Relaxed structures from a DFT study of an O vacancy in a stack of amorphous HfO2 between Ru(0001) electrodes

They can include metastable forms and reference structures, such as a clean host or a free molecule. Learned potentials proposed many of the starting structures, and made any amorphous part.

A periodic cell (Hf43O85Ru75), relaxed in r2SCAN:
203
Lattice="9.7515 0 0 0.3751 9.7442 0 0.8912 0.2495 27.3937" pbc="T T T"
Ru 2.273 0.904 0.031
Ru 7.526 2.227 0.026
Ru 5.722 4.112 0.017
Ru 8.257 4.765 0.031
Ru 9.032 7.332 0.038
Ru 1.882 8.049 0.013
Ru 9.426 0.255 0.05
Ru 0.346 2.769 0.101
Ru 3.79 0.426 2.042
Ru 6.396 1.098 2.05
Ru 4.525 3.037 2.031
Ru 2.664 5.008 1.985
Ru 5.274 5.666 2.008
Ru 0.781 6.923 2.043
Ru 3.416 7.582 2.01
Ru 6.039 8.239 2.018
Ru 9.02 1.72 2.13
Ru 1.905 2.385 2.127
Ru 7.172 3.671 2.149
Ru 9.786 4.351 2.107
Ru 7.896 6.284 2.05
Ru 8.65 8.877 2.072
Ru 1.545 9.53 2.068
Ru 9.4 0.208 4.217
Ru 2.299 0.858 4.2
Ru 4.913 1.52 4.191
Ru 7.53 2.15 4.214
Ru 0.403 2.827 4.203
Ru 3.034 3.514 4.185
Ru 5.643 4.153 4.17
Ru 8.294 4.788 4.208
Ru 1.191 5.437 4.194
Ru 3.785 6.073 4.19
Ru 6.406 6.732 4.195
Ru 9.044 7.378 4.21
Ru 1.917 8.015 4.208
Ru 4.543 8.669 4.196
Ru 7.153 9.315 4.201
Ru 1.907 2.377 6.278
Ru 4.533 3.066 6.313
Ru 7.129 3.682 6.309
Ru 9.786 4.353 6.331
Ru 7.919 6.268 6.333
Ru 3.416 7.587 6.341
Ru 1.521 9.537 6.345
Ru 3.772 0.419 6.35
Ru 6.405 1.085 6.353
Ru 9.028 1.731 6.351
Ru 2.669 4.996 6.37
Ru 5.293 5.645 6.373
Ru 0.781 6.942 6.366
Ru 6.014 8.241 6.361
Ru 8.65 8.888 6.38
Ru 0.472 2.826 8.321
Ru 2.294 0.863 8.425
Ru 4.924 1.594 8.364
Ru 7.459 2.194 8.369
Ru 3.052 3.43 8.351
Ru 5.655 4.115 8.382
Ru 8.297 4.674 8.383
Ru 6.465 6.739 8.423
Ru 9.007 7.343 8.41
Ru 1.919 8.065 8.375
Ru 7.086 9.391 8.433
Ru 9.405 0.185 8.493
Ru 1.18 5.454 8.453
Ru 3.81 6.065 8.5
Ru 4.504 8.674 8.451
O 1.757 2.317 10.002
O 8.774 3.546 10.314
O 7.699 7.126 10.308
O 6.527 0.326 10.507
O 1.293 5.34 10.614
O 9.273 0.231 10.787
O 3.739 5.933 10.805
Hf 2.173 7.344 10.919
Hf 8.945 5.537 10.964
Hf 2.861 3.897 11.141
Hf 5.709 6.359 11.089
Hf 4.555 0.29 11.161
Hf 9.789 2.111 11.203
Hf 8.175 8.786 11.504
O 4.135 2.244 11.585
O 7.025 4.982 11.638
O 9.966 7.412 11.652
O 3.049 9.11 11.673
O 5.88 8.23 11.842
O 1.297 3.284 12.255
O 3.546 4.301 12.981
O 9.245 4.979 12.96
O 2.318 7.077 13.127
O 8.026 7.174 13.145
O 9.201 1.874 13.246
O 5.379 6.155 13.184
O 4.537 0.385 13.323
O 7.657 9.596 13.35
Hf 4.417 2.524 13.734
O 6.276 3.163 13.703
Hf 7.252 4.866 13.718
Hf 10.084 6.745 13.719
Hf 2.894 9.374 13.747
O 2.297 1.635 13.869
Hf 6.244 8.046 13.918
Hf 0.865 3.073 14.258
Hf 3.629 5.943 14.338
O 10.489 8.847 14.337
O 1.508 5.111 14.591
O 4.307 8.046 14.641
Hf 8.447 0.696 14.745
O 8.625 3.987 15.224
O 6.788 6.287 15.172
O 4.336 4.329 15.327
O 4.416 1.678 15.718
O 9.954 1.631 15.827
O 9.598 6.705 15.785
O 6.495 8.787 15.888
O 2.722 9.576 15.879
O 2.655 6.837 16.12
O 7.348 1.633 16.168
O 2.017 3.23 16.166
O 8.92 9.038 16.449
Hf 1.175 8.417 16.487
Hf 4.68 9.537 16.473
Hf 1.313 5.238 16.675
Hf 7.688 7.16 16.704
Hf 4.066 3.267 16.968
Hf 7.983 3.48 17.039
Hf 1.058 2.047 17.595
O 5.95 3.653 17.74
O 5.298 6.602 17.674
O 9.94 3.917 17.77
O 3.03 4.87 17.837
O 7.817 5.444 17.761
Hf 7.473 0.379 17.861
O 5.5 0.746 18.018
O 1.131 6.935 18.016
O 1.129 9.737 18.139
O 3.872 8.893 18.218
O 3.014 1.894 18.276
Hf 3.341 6.863 18.368
O 8.554 2.016 18.457
O 7.482 8.179 18.478
Hf 6.094 5.324 18.949
Hf 4.285 0.714 19.627
O 8.706 9.789 19.913
O 4.313 6.051 20.019
Hf 1.096 9.119 20.034
O 2.405 7.561 20.095
O 7.43 6.233 20.309
O 8.528 3.935 20.38
O 1.68 4.718 20.407
O 5.486 8.72 20.434
Hf 9.706 5.572 20.522
O 5.691 4.101 20.6
Hf 7.491 8.26 20.592
O 6.237 1.333 20.667
O 10.377 1.403 20.757
Hf 8.354 1.964 20.813
O 9.598 7.67 20.808
O 3.747 2.392 20.913
O 3.06 9.685 20.928
Hf 3.45 4.532 21.317
Hf 4.005 7.708 21.424
Hf 6.968 4.972 21.982
Hf 2.191 1.611 22.141
O 5.716 6.649 22.229
Hf 5.451 2.271 22.305
O 9.009 5.53 22.413
O 2.978 6.156 22.437
O 7.439 2.947 22.451
O 7.408 8.51 22.679
O 8.775 0.894 22.797
O 2.216 3.489 22.768
O 4.945 4.133 22.9
O 4.057 1.096 23.091
O 3.998 8.289 23.374
Hf 9.039 8.834 23.779
O 10.413 7.374 23.861
O 1.702 1.228 24.07
O 7.042 5.288 24.072
Hf 6.108 7.375 24.099
O 9.447 3.587 24.321
Hf 2.671 6.824 24.334
Hf 8.094 2.111 24.414
O 6.103 2.293 24.43
Hf 9.217 5.686 24.497
Hf 3.874 9.915 24.842
Hf 1.688 3.185 24.858
Hf 5.441 4.219 25
O 1.548 5.281 25.025
O 4.598 6.192 25.008
O 8.013 7.39 24.961
O 5.636 8.995 25.236
O 8.292 0.276 25.294
O 3.624 3.503 25.262
O 2.544 8.522 25.392
Ru 1.97 5.625 27.322
Ru 4.674 6.3 27.287
Ru 7.372 6.971 27.314
Ru 5.465 8.936 27.336
Ru 5.818 1.803 27.362
Ru 3.846 3.672 27.37
Ru 8.111 9.63 27.365

A periodic cell (Hf43O85Ru75), relaxed in r2SCAN:
203
Lattice="9.7515 0 0 0.3751 9.7442 0 0.8912 0.2495 27.3937" pbc="T T T"
Ru 9.465 0.283 0.05
Ru 2.308 0.929 0.024
Ru 7.566 2.252 0.019
Ru 5.763 4.139 0.006
Ru 8.295 4.79 0.029
Ru 9.072 7.359 0.035
Ru 1.917 8.074 0.01
Ru 0.385 2.796 0.102
Ru 3.831 0.455 2.036
Ru 6.437 1.125 2.041
Ru 4.567 3.064 2.023
Ru 2.702 5.037 1.981
Ru 5.314 5.694 1.996
Ru 7.936 6.312 2.043
Ru 0.82 6.951 2.041
Ru 3.458 7.61 2.003
Ru 6.08 8.266 2.009
Ru 9.064 1.747 2.128
Ru 1.947 2.41 2.129
Ru 7.213 3.698 2.143
Ru 9.828 4.377 2.106
Ru 8.692 8.906 2.068
Ru 1.586 9.558 2.065
Ru 9.445 0.238 4.221
Ru 2.342 0.889 4.204
Ru 4.958 1.547 4.184
Ru 7.576 2.177 4.209
Ru 0.448 2.853 4.206
Ru 3.077 3.544 4.174
Ru 5.689 4.187 4.159
Ru 8.337 4.819 4.202
Ru 1.232 5.468 4.192
Ru 3.83 6.106 4.179
Ru 6.447 6.762 4.187
Ru 9.087 7.406 4.207
Ru 1.958 8.047 4.205
Ru 4.587 8.699 4.189
Ru 7.195 9.345 4.196
Ru 3.821 0.448 6.348
Ru 1.962 2.415 6.294
Ru 4.583 3.087 6.28
Ru 7.178 3.711 6.296
Ru 9.83 4.378 6.327
Ru 2.708 5.032 6.339
Ru 7.962 6.299 6.331
Ru 3.459 7.622 6.333
Ru 1.565 9.57 6.349
Ru 6.453 1.116 6.35
Ru 9.078 1.763 6.354
Ru 5.334 5.675 6.357
Ru 0.825 6.975 6.367
Ru 6.056 8.272 6.36
Ru 8.687 8.917 6.379
Ru 0.543 2.849 8.344
Ru 3.131 3.506 8.304
Ru 2.331 0.923 8.443
Ru 4.965 1.639 8.36
Ru 7.511 2.234 8.369
Ru 5.692 4.146 8.365
Ru 8.335 4.711 8.366
Ru 1.215 5.464 8.449
Ru 6.507 6.774 8.422
Ru 9.059 7.365 8.404
Ru 1.965 8.096 8.377
Ru 4.536 8.704 8.445
Ru 7.117 9.421 8.431
Ru 9.434 0.204 8.489
Ru 3.836 6.091 8.498
O 1.663 2.149 10.114
O 8.737 3.532 10.272
O 7.656 7.105 10.308
O 6.488 0.306 10.509
O 1.261 5.315 10.607
O 9.229 0.195 10.786
O 3.711 5.905 10.782
Hf 2.139 7.305 10.916
Hf 8.908 5.519 10.96
Hf 2.79 3.818 11.114
Hf 5.674 6.327 11.082
Hf 4.512 0.258 11.163
Hf 9.696 2.081 11.225
Hf 8.13 8.76 11.507
O 4.105 2.211 11.579
O 6.99 4.95 11.628
O 9.925 7.38 11.643
O 3.024 9.064 11.674
O 5.84 8.201 11.839
O 1.222 3.271 12.256
O 3.493 4.268 12.952
O 9.197 4.959 12.957
O 2.271 7.045 13.117
O 7.986 7.152 13.139
O 5.344 6.119 13.175
O 4.497 0.359 13.322
O 9.15 1.846 13.269
O 7.615 9.572 13.354
Hf 4.375 2.503 13.722
O 6.236 3.137 13.695
Hf 7.21 4.841 13.712
Hf 10.041 6.719 13.718
Hf 2.853 9.347 13.742
O 2.255 1.61 13.861
Hf 6.202 8.018 13.914
Hf 0.825 3.046 14.261
Hf 3.585 5.91 14.316
O 10.454 8.82 14.338
O 1.467 5.084 14.588
O 4.265 8.012 14.626
Hf 8.402 0.665 14.756
O 8.586 3.963 15.223
O 6.754 6.265 15.167
O 4.294 4.301 15.309
O 4.382 1.659 15.711
O 9.916 1.607 15.836
O 9.563 6.683 15.787
O 6.458 8.764 15.88
O 2.691 9.551 15.876
O 2.62 6.814 16.112
O 7.313 1.612 16.177
O 1.985 3.207 16.166
Hf 1.143 8.392 16.485
O 8.885 9.014 16.456
Hf 4.649 9.522 16.47
Hf 1.287 5.217 16.674
Hf 7.648 7.141 16.703
Hf 4.038 3.248 16.961
Hf 7.956 3.459 17.038
Hf 1.029 2.027 17.598
O 5.921 3.637 17.736
O 5.279 6.586 17.669
O 9.913 3.899 17.772
O 3.01 4.852 17.83
O 7.791 5.424 17.757
Hf 7.447 0.361 17.872
O 5.474 0.728 18.014
O 1.107 6.908 18.021
O 1.102 9.714 18.138
O 3.848 8.875 18.216
O 2.991 1.876 18.273
Hf 3.318 6.847 18.366
O 8.53 1.999 18.462
O 7.456 8.162 18.481
Hf 6.071 5.306 18.945
Hf 4.267 0.709 19.628
O 8.685 9.772 19.921
O 4.299 6.042 20.016
Hf 1.08 9.108 20.036
O 2.392 7.551 20.093
O 7.42 6.213 20.298
O 8.522 3.924 20.381
O 1.673 4.712 20.405
O 5.473 8.719 20.432
Hf 9.698 5.562 20.504
O 5.679 4.09 20.602
Hf 7.474 8.236 20.596
O 6.222 1.336 20.66
O 10.368 1.396 20.745
Hf 8.342 1.954 20.81
O 9.585 7.655 20.804
O 3.731 2.387 20.911
O 3.047 9.677 20.932
Hf 3.441 4.526 21.319
Hf 3.995 7.703 21.421
Hf 6.965 4.965 21.977
Hf 2.175 1.607 22.14
O 5.723 6.656 22.216
Hf 5.442 2.272 22.301
O 9.005 5.529 22.403
O 2.977 6.152 22.44
O 7.431 2.94 22.45
O 7.408 8.518 22.68
O 8.783 0.897 22.793
O 2.208 3.486 22.766
O 4.942 4.135 22.899
O 4.048 1.099 23.087
O 4.002 8.289 23.37
Hf 9.042 8.838 23.776
O 10.415 7.379 23.856
O 1.7 1.23 24.074
O 7.044 5.29 24.064
Hf 6.111 7.382 24.092
O 9.448 3.589 24.318
Hf 2.676 6.828 24.337
Hf 8.092 2.114 24.411
O 6.1 2.295 24.433
Hf 9.22 5.689 24.481
Hf 3.88 9.919 24.841
Hf 1.69 3.189 24.856
Hf 5.446 4.224 24.998
O 1.549 5.285 25.017
O 4.606 6.2 25.004
O 8.016 7.391 24.958
O 5.647 9.005 25.226
O 8.289 0.279 25.286
O 3.625 3.518 25.261
O 2.548 8.529 25.391
Ru 2.007 5.65 27.321
Ru 4.706 6.322 27.279
Ru 7.414 7 27.299
Ru 5.501 8.963 27.328
Ru 5.859 1.829 27.352
Ru 3.879 3.7 27.366
Ru 8.15 9.657 27.359

A periodic cell (Hf43O86Ru75), relaxed in r2SCAN:
204
Lattice="9.7515 0 0 0.3751 9.7442 0 0.8912 0.2495 27.3937" pbc="T T T"
Ru 9.437 0.28 0.025
Ru 2.292 0.919 0.038
Ru 7.546 2.243 0.035
Ru 5.74 4.127 0.014
Ru 8.281 4.768 0.04
Ru 9.044 7.346 0.022
Ru 0.376 2.785 0.108
Ru 3.806 0.444 2.037
Ru 6.415 1.102 2.028
Ru 4.544 3.055 2.026
Ru 2.681 5.027 1.981
Ru 5.289 5.682 2.001
Ru 7.912 6.298 2.039
Ru 0.801 6.942 2.028
Ru 3.434 7.601 1.998
Ru 6.059 8.255 1.991
Ru 9.045 1.74 2.118
Ru 1.923 2.402 2.128
Ru 7.185 3.686 2.132
Ru 9.806 4.365 2.105
Ru 8.664 8.896 2.054
Ru 1.558 9.547 2.053
Ru 9.415 0.221 4.21
Ru 2.314 0.872 4.196
Ru 4.933 1.533 4.18
Ru 7.544 2.162 4.207
Ru 0.42 2.84 4.203
Ru 3.05 3.531 4.179
Ru 5.66 4.17 4.162
Ru 8.309 4.803 4.2
Ru 1.208 5.454 4.189
Ru 3.802 6.088 4.181
Ru 6.421 6.746 4.183
Ru 9.058 7.392 4.198
Ru 1.932 8.031 4.199
Ru 4.561 8.683 4.184
Ru 7.169 9.33 4.188
Ru 3.787 0.431 6.342
Ru 6.42 1.095 6.346
Ru 9.045 1.742 6.346
Ru 1.923 2.39 6.279
Ru 4.549 3.075 6.306
Ru 7.146 3.694 6.303
Ru 9.801 4.365 6.327
Ru 7.932 6.282 6.326
Ru 3.431 7.6 6.332
Ru 1.535 9.548 6.341
Ru 2.682 5.009 6.362
Ru 5.308 5.658 6.363
Ru 0.797 6.956 6.359
Ru 6.03 8.252 6.352
Ru 8.661 8.9 6.373
Ru 0.483 2.836 8.327
Ru 3.069 3.445 8.336
Ru 2.303 0.874 8.425
Ru 4.942 1.607 8.359
Ru 7.474 2.207 8.364
Ru 5.666 4.123 8.37
Ru 8.312 4.682 8.374
Ru 1.193 5.462 8.447
Ru 6.483 6.757 8.42
Ru 9.019 7.35 8.402
Ru 1.938 8.073 8.371
Ru 4.51 8.686 8.432
Ru 7.095 9.398 8.428
Ru 9.413 0.19 8.484
Ru 3.818 6.074 8.497
O 1.725 2.273 10.019
O 8.797 3.55 10.284
O 7.687 7.11 10.293
O 6.502 0.3 10.492
O 1.284 5.326 10.599
O 9.25 0.236 10.768
O 3.74 5.917 10.782
Hf 2.166 7.322 10.94
Hf 8.94 5.542 10.997
Hf 5.71 6.326 11.112
Hf 4.539 0.27 11.217
Hf 9.764 2.109 11.242
Hf 2.84 3.868 11.154
Hf 8.165 8.771 11.513
O 4.124 2.23 11.558
O 7.027 4.938 11.619
O 9.962 7.406 11.644
O 3.051 9.074 11.681
O 5.886 8.201 11.846
O 1.291 3.263 12.277
O 3.546 4.283 12.961
O 9.247 4.952 12.958
O 2.3 7.012 13.105
O 8.023 7.117 13.096
O 5.383 6.107 13.177
O 4.54 0.385 13.311
O 9.207 1.837 13.27
O 7.673 9.547 13.362
Hf 4.415 2.512 13.743
O 6.28 3.122 13.677
Hf 7.26 4.82 13.72
Hf 10.083 6.716 13.759
Hf 2.86 9.349 13.783
O 2.293 1.61 13.879
Hf 6.259 7.988 13.929
Hf 0.862 3.029 14.32
Hf 3.617 5.917 14.344
O 10.507 8.807 14.338
O 1.502 5.066 14.604
O 4.305 8.015 14.588
Hf 8.445 0.667 14.788
O 8.615 3.938 15.219
O 6.804 6.25 15.154
O 4.324 4.28 15.295
O 4.414 1.654 15.697
O 9.591 6.669 15.801
O 9.944 1.603 15.891
O 6.491 8.731 15.873
O 2.73 9.538 15.875
O 2.667 6.803 16.091
O 7.336 1.591 16.175
O 1.994 3.194 16.215
O 8.915 8.999 16.443
Hf 1.176 8.405 16.546
Hf 4.7 9.514 16.472
Hf 1.335 5.204 16.703
Hf 7.662 7.12 16.737
Hf 4.049 3.231 16.96
Hf 7.98 3.438 17.051
Hf 1.032 1.999 17.732
O 5.939 3.596 17.733
O 5.333 6.577 17.651
O 9.926 3.913 17.812
O 3.082 4.854 17.843
O 7.798 5.398 17.764
Hf 7.495 0.33 17.897
O 5.53 0.699 17.988
O 1.178 6.883 18
O 3.893 8.85 18.174
O 1.095 9.707 18.181
O 3.037 1.877 18.268
Hf 3.35 6.877 18.375
O 8.529 1.99 18.462
O 7.52 8.148 18.499
Hf 6.049 5.271 18.935
Hf 4.324 0.794 19.633
O 4.323 6.102 20.033
O 8.647 9.785 20.025
O 2.416 7.586 20.088
Hf 1.052 9.078 20.217
O 8.358 3.943 20.31
O 7.341 6.194 20.272
O 1.642 4.751 20.359
Hf 9.622 5.505 20.428
O 5.523 8.765 20.429
O 10.388 1.613 20.517
O 5.568 4.113 20.63
O 9.524 7.526 20.599
Hf 7.462 8.185 20.65
O 6.165 1.431 20.656
Hf 8.324 1.995 20.802
O 3.19 9.757 20.777
O 3.656 2.438 20.925
Hf 3.374 4.545 21.284
Hf 4.001 7.786 21.402
Hf 6.904 5.014 21.966
Hf 2.045 1.462 22.089
O 5.819 6.822 22.225
Hf 5.356 2.352 22.277
O 1.26 9.315 22.254
O 8.969 5.498 22.368
O 2.991 6.195 22.426
O 7.328 3.04 22.457
O 8.75 1.182 22.735
O 2.113 3.448 22.741
O 7.7 8.503 22.741
O 4.874 4.228 22.926
O 4.005 1.111 23.053
O 4.027 8.32 23.391
Hf 9.44 9.047 23.567
O 10.377 7.282 23.924
O 7.021 5.351 24.061
Hf 6.212 7.471 24.13
O 1.718 1.281 24.168
Hf 2.665 6.85 24.298
Hf 8.031 2.18 24.373
O 9.4 3.639 24.423
O 6.034 2.341 24.455
Hf 9.153 5.744 24.458
Hf 1.689 3.244 24.734
Hf 3.856 9.923 24.775
Hf 5.402 4.288 24.974
O 4.626 6.275 25.034
O 1.586 5.318 25.101
O 8.528 0.37 25.195
O 7.995 7.358 25.174
O 5.67 9.082 25.244
O 3.606 3.528 25.291
O 2.506 8.543 25.381
Ru 5.836 1.828 27.343
Ru 1.988 5.635 27.32
Ru 4.69 6.324 27.276
Ru 7.401 6.984 27.282
Ru 5.474 8.971 27.322
Ru 8.132 9.645 27.321
Ru 3.859 3.692 27.375
Ru 2.79 8.325 27.39

A periodic cell (Hf43O85Ru75), relaxed in HSE06:
203
Lattice="9.7515 0 0 0.3751 9.7442 0 0.8912 0.2495 27.3937" pbc="T T T"
Ru 4.928 1.567 0.016
Ru 2.933 3.421 0.028
Ru 7.218 9.392 0.026
Ru 9.42 0.271 0.111
Ru 2.261 0.901 0.088
Ru 7.511 2.235 0.079
Ru 5.722 4.107 0.066
Ru 8.243 4.764 0.093
Ru 9.023 7.327 0.092
Ru 1.877 8.058 0.069
Ru 0.339 2.772 0.154
Ru 4.517 3.045 2.049
Ru 2.659 5.01 2.009
Ru 5.271 5.672 2.029
Ru 3.408 7.584 2.038
Ru 6.029 8.241 2.049
Ru 3.788 0.428 2.062
Ru 6.394 1.111 2.072
Ru 9.776 4.353 2.138
Ru 7.888 6.286 2.071
Ru 0.775 6.927 2.075
Ru 8.64 8.876 2.099
Ru 1.544 9.531 2.095
Ru 9.009 1.731 2.156
Ru 1.898 2.388 2.159
Ru 7.169 3.667 2.207
Ru 9.396 0.21 4.211
Ru 2.309 0.845 4.192
Ru 4.911 1.518 4.192
Ru 7.529 2.144 4.221
Ru 0.387 2.835 4.201
Ru 3.034 3.531 4.189
Ru 5.624 4.167 4.167
Ru 8.292 4.797 4.214
Ru 1.2 5.443 4.19
Ru 3.789 6.06 4.198
Ru 6.402 6.732 4.194
Ru 9.043 7.378 4.216
Ru 1.898 8.022 4.216
Ru 4.54 8.683 4.197
Ru 7.141 9.319 4.194
Ru 1.905 2.37 6.232
Ru 3.765 0.414 6.335
Ru 6.4 1.083 6.329
Ru 9.029 1.728 6.318
Ru 4.529 3.078 6.31
Ru 7.113 3.691 6.301
Ru 9.781 4.364 6.316
Ru 7.911 6.268 6.304
Ru 0.778 6.944 6.341
Ru 3.414 7.591 6.312
Ru 6.002 8.236 6.341
Ru 1.517 9.535 6.326
Ru 2.667 4.998 6.36
Ru 5.295 5.649 6.354
Ru 8.642 8.896 6.356
Ru 4.953 1.623 8.324
Ru 7.425 2.201 8.31
Ru 0.486 2.832 8.257
Ru 3.019 3.405 8.316
Ru 5.652 4.089 8.336
Ru 1.924 8.064 8.323
Ru 9.411 0.176 8.447
Ru 2.271 0.865 8.366
Ru 8.313 4.621 8.361
Ru 1.189 5.457 8.41
Ru 6.494 6.77 8.407
Ru 8.988 7.363 8.37
Ru 4.493 8.658 8.404
Ru 7.071 9.387 8.377
Ru 3.799 6.075 8.466
O 1.776 2.366 9.894
O 7.707 7.137 10.223
O 8.783 3.59 10.257
O 6.5 0.322 10.431
O 1.297 5.36 10.56
O 9.248 0.259 10.722
O 3.745 5.941 10.736
Hf 8.95 5.563 10.925
Hf 2.168 7.353 10.872
Hf 5.708 6.375 11.043
Hf 4.541 0.283 11.133
Hf 9.792 2.131 11.123
Hf 2.87 3.911 11.09
Hf 8.162 8.799 11.442
O 4.126 2.246 11.527
O 7.029 5.007 11.585
O 9.965 7.432 11.612
O 3.049 9.109 11.655
O 5.905 8.238 11.807
O 1.308 3.268 12.189
O 3.546 4.306 12.93
O 9.254 4.985 12.913
O 5.389 6.162 13.143
O 2.311 7.062 13.075
O 8.03 7.162 13.082
O 9.22 1.869 13.187
O 4.541 0.405 13.27
O 7.68 9.583 13.316
O 6.271 3.176 13.637
Hf 4.418 2.532 13.69
Hf 7.256 4.872 13.668
Hf 10.085 6.751 13.689
Hf 2.906 9.386 13.727
O 2.316 1.65 13.84
Hf 6.264 8.035 13.891
Hf 0.873 3.076 14.205
Hf 3.629 5.949 14.288
O 10.514 8.844 14.313
O 1.502 5.111 14.555
O 4.318 8.056 14.577
Hf 8.468 0.699 14.708
O 6.817 6.3 15.131
O 8.598 3.978 15.174
O 4.339 4.333 15.282
O 4.44 1.687 15.69
O 9.976 1.639 15.767
O 9.611 6.708 15.768
O 6.491 8.767 15.876
O 2.749 9.579 15.861
O 7.368 1.618 16.144
O 2.036 3.241 16.133
O 2.677 6.838 16.055
O 8.935 9.039 16.419
Hf 1.196 8.418 16.464
Hf 4.706 9.561 16.471
Hf 1.345 5.252 16.642
Hf 7.687 7.149 16.701
Hf 4.075 3.28 16.933
Hf 7.992 3.477 17.003
Hf 1.066 2.052 17.543
O 5.954 3.648 17.737
O 9.949 3.923 17.699
O 5.331 6.596 17.703
Hf 7.516 0.381 17.848
O 3.051 4.887 17.808
O 7.813 5.43 17.756
O 5.536 0.736 18.031
O 1.201 6.96 17.969
O 1.139 9.746 18.13
O 3.897 8.901 18.209
O 3.033 1.904 18.253
O 8.615 2.011 18.396
Hf 3.37 6.867 18.374
O 7.533 8.177 18.477
Hf 6.106 5.299 18.971
Hf 4.3 0.708 19.631
O 8.706 9.806 19.93
O 4.312 6.037 20.034
Hf 1.11 9.116 20.027
O 2.431 7.572 20.095
O 7.438 6.209 20.343
O 8.547 3.887 20.447
O 1.679 4.714 20.441
O 5.501 8.709 20.447
O 5.695 4.101 20.637
Hf 9.694 5.539 20.621
Hf 7.513 8.249 20.592
O 6.249 1.327 20.734
O 9.61 7.65 20.772
O 10.361 1.33 20.872
Hf 8.348 1.934 20.922
O 3.087 9.69 20.928
O 3.757 2.381 20.951
Hf 3.442 4.528 21.357
Hf 4.012 7.702 21.448
Hf 6.943 4.968 22.034
Hf 2.217 1.589 22.185
O 5.687 6.637 22.272
Hf 5.443 2.262 22.361
O 7.418 2.95 22.526
O 8.986 5.528 22.484
O 2.957 6.16 22.464
O 7.426 8.445 22.701
O 2.219 3.47 22.803
O 8.714 0.887 22.891
O 4.936 4.124 22.942
O 4.061 1.075 23.144
O 3.969 8.281 23.407
O 10.376 7.366 23.943
Hf 8.998 8.82 23.858
O 1.71 1.224 24.115
O 7.011 5.295 24.122
Hf 6.081 7.363 24.148
O 9.44 3.58 24.372
Hf 2.65 6.819 24.373
Hf 8.068 2.111 24.523
O 6.08 2.3 24.505
Hf 9.188 5.667 24.589
Hf 1.679 3.182 24.906
Hf 3.854 9.898 24.901
O 7.973 7.379 25.043
Hf 5.42 4.225 25.058
O 1.537 5.279 25.09
O 4.575 6.196 25.07
O 3.606 3.52 25.331
O 5.609 8.975 25.293
O 8.238 0.258 25.368
O 2.541 8.498 25.456
Ru 4.66 6.304 27.332
Ru 1.957 5.619 27.357
Ru 7.383 6.988 27.352
Ru 5.449 8.934 27.385
